Relaxed structures from a DFT study of an O vacancy in a stack of amorphous SiO2 between Ru(0001) electrodes with 1.1 more O per nm²

They can include metastable forms and reference structures, such as a clean host or a free molecule. Learned potentials proposed many of the starting structures, and made any amorphous part.

A periodic cell (O73Ru75Si36), relaxed in r2SCAN:
184
Lattice="9.7515 0 0 0.3751 9.7442 0 0.5397 -0.2174 29.5115" pbc="T T T"
Ru 6.816 0.026 0.136
Ru 9.434 0.66 0.128
Ru 2.268 1.346 0.064
Ru 4.906 2.029 0.055
Ru 7.547 2.676 0.101
Ru 0.374 3.318 0.07
Ru 3.064 3.987 0.08
Ru 5.69 4.609 0.113
Ru 8.317 5.224 0.062
Ru 1.222 5.912 0.114
Ru 3.765 6.499 0.095
Ru 6.444 7.172 0.13
Ru 9.077 7.856 0.135
Ru 4.566 9.086 0.124
Ru 1.932 8.523 0.164
Ru 3.797 0.929 2.13
Ru 6.425 1.585 2.126
Ru 1.929 2.876 2.107
Ru 4.548 3.514 2.125
Ru 1.173 0.294 2.177
Ru 9.061 2.224 2.164
Ru 7.181 4.178 2.151
Ru 9.802 4.815 2.157
Ru 2.683 5.464 2.188
Ru 5.311 6.12 2.155
Ru 7.923 6.766 2.16
Ru 0.768 7.4 2.202
Ru 3.447 8.057 2.191
Ru 6.069 8.717 2.18
Ru 8.691 9.371 2.177
Ru 6.809 0.078 4.316
Ru 9.436 0.73 4.31
Ru 2.322 1.383 4.301
Ru 4.941 2.016 4.294
Ru 7.558 2.665 4.313
Ru 0.439 3.318 4.318
Ru 3.063 3.958 4.308
Ru 5.684 4.615 4.307
Ru 8.317 5.266 4.322
Ru 1.184 5.902 4.308
Ru 3.818 6.561 4.318
Ru 6.436 7.208 4.328
Ru 9.063 7.864 4.33
Ru 1.937 8.513 4.309
Ru 4.566 9.171 4.304
Ru 1.189 0.291 6.443
Ru 7.18 4.193 6.449
Ru 0.832 7.429 6.445
Ru 8.695 9.398 6.445
Ru 3.813 0.944 6.46
Ru 6.434 1.596 6.482
Ru 9.062 2.251 6.466
Ru 1.937 2.893 6.455
Ru 4.562 3.536 6.47
Ru 9.803 4.84 6.464
Ru 2.683 5.487 6.474
Ru 5.307 6.126 6.471
Ru 7.942 6.763 6.456
Ru 3.437 8.096 6.452
Ru 6.053 8.742 6.455
Ru 6.836 0.095 8.522
Ru 9.452 0.77 8.496
Ru 2.325 1.392 8.514
Ru 4.926 2.044 8.514
Ru 7.587 2.697 8.525
Ru 0.426 3.335 8.523
Ru 3.064 3.981 8.52
Ru 5.665 4.62 8.525
Ru 1.21 5.931 8.523
Ru 3.797 6.581 8.513
Ru 6.479 7.266 8.528
Ru 9.047 7.91 8.49
Ru 1.954 8.538 8.509
Ru 4.517 9.181 8.514
Ru 8.289 5.275 8.654
O 7.81 8.057 10.17
Si 8.106 6.532 10.824
O 9.541 6.582 11.675
O 6.875 6.431 11.941
O 5.539 8.712 12.493
O 2.726 0.354 12.734
O 4.347 6.302 12.854
Si 5.759 7.119 12.884
O 1.853 5.444 13.005
Si 0.705 6.62 13.005
O 1.505 8.02 13.203
Si 4.23 -0.007 13.342
Si 3.323 5.392 13.735
O 4.968 1.365 13.819
O 4.035 3.93 13.902
Si 2.391 9.148 13.908
O 9.42 6.572 14.254
O 6.27 7.082 14.414
O 3.896 8.784 14.514
O 0.419 2.537 14.629
O 7.974 4.261 14.639
Si 4.385 2.589 14.756
O 1.199 0.161 15.084
O 2.987 5.977 15.22
O 2.995 2.049 15.344
Si 8.7 5.625 15.315
Si 9.054 3.346 15.461
Si 1.463 1.693 15.563
O 5.389 2.858 16.01
Si 6.309 7.094 16.019
O 9.787 4.693 16.104
O 7.738 6.398 16.345
O 6.323 8.601 16.592
O 8.51 2.376 16.664
O 5.092 6.263 16.705
Si 3.459 6.398 16.695
O 1.199 2.097 17.124
O 3.074 7.933 17.079
Si 5.664 2.585 17.597
O 6.336 1.126 17.844
Si 9.566 2.427 17.94
O 2.722 5.53 17.87
Si 6.221 9.351 18.021
O 6.63 3.669 18.293
O 4.243 2.685 18.368
O 4.695 9.464 18.525
O 9.236 3.867 18.64
Si 3.411 8.512 18.559
O 7.033 8.508 19.124
O 2.176 9.376 19.075
O 9.614 1.37 19.168
Si 7.772 4.289 19.242
O 7.438 5.867 19.306
Si 2.829 5.868 19.479
O 3.745 7.224 19.518
Si 3.667 2.951 19.848
Si 1.228 0.877 19.921
O 2.29 2.108 20.02
Si 7.551 7.3 20.043
O 3.419 4.527 20.128
O 9.112 7.565 20.299
O 1.552 6.271 20.379
O 7.792 3.692 20.756
O 4.797 2.585 20.966
Si 10.084 6.766 21.309
O 0.872 0.313 21.376
O 6.786 7.232 21.48
O 9.405 5.436 21.944
Si 8.535 4.085 22.134
O 3.553 1.043 22.534
Si 4.645 2.239 22.53
O 10.316 7.807 22.533
O 9.464 2.882 22.718
Si 1.293 9.246 22.764
Si 6.698 7.85 22.972
O 7.749 9.111 23.084
O 5.952 1.596 23.23
O 7.375 4.325 23.226
O 5.232 8.494 23.196
O 2.707 8.684 23.299
O 4.159 3.53 23.398
Si 4.043 9.515 23.528
O 0.516 0.63 23.882
Si 6.933 0.603 24.053
Si 9.525 2.059 24.125
O 6.942 6.719 24.113
O 8.059 1.593 24.617
Si 7.103 5.166 24.573
Si 4.236 4.128 24.908
O 3.785 0.457 24.992
O 5.763 4.544 25.246
O 3.347 5.442 25.163
O 10.107 3.041 25.295
O 6.678 9.54 25.301
O 8.297 4.97 25.64
O 3.622 2.981 25.913
O 1.002 5.51 26.231
Si 3.808 1.433 26.272
Si 9.652 4.309 26.258
Si 2.521 6.042 26.433
O 2.717 7.676 26.4
Si 5.958 -0.152 26.869
O 5.263 1.349 27.058
O 2.715 0.659 27.229
O 5.043 8.622 27.318
Si 3.325 8.716 27.532
O 7.664 9.292 27.668
O 9.431 3.813 27.8
O 3.068 5.492 27.884
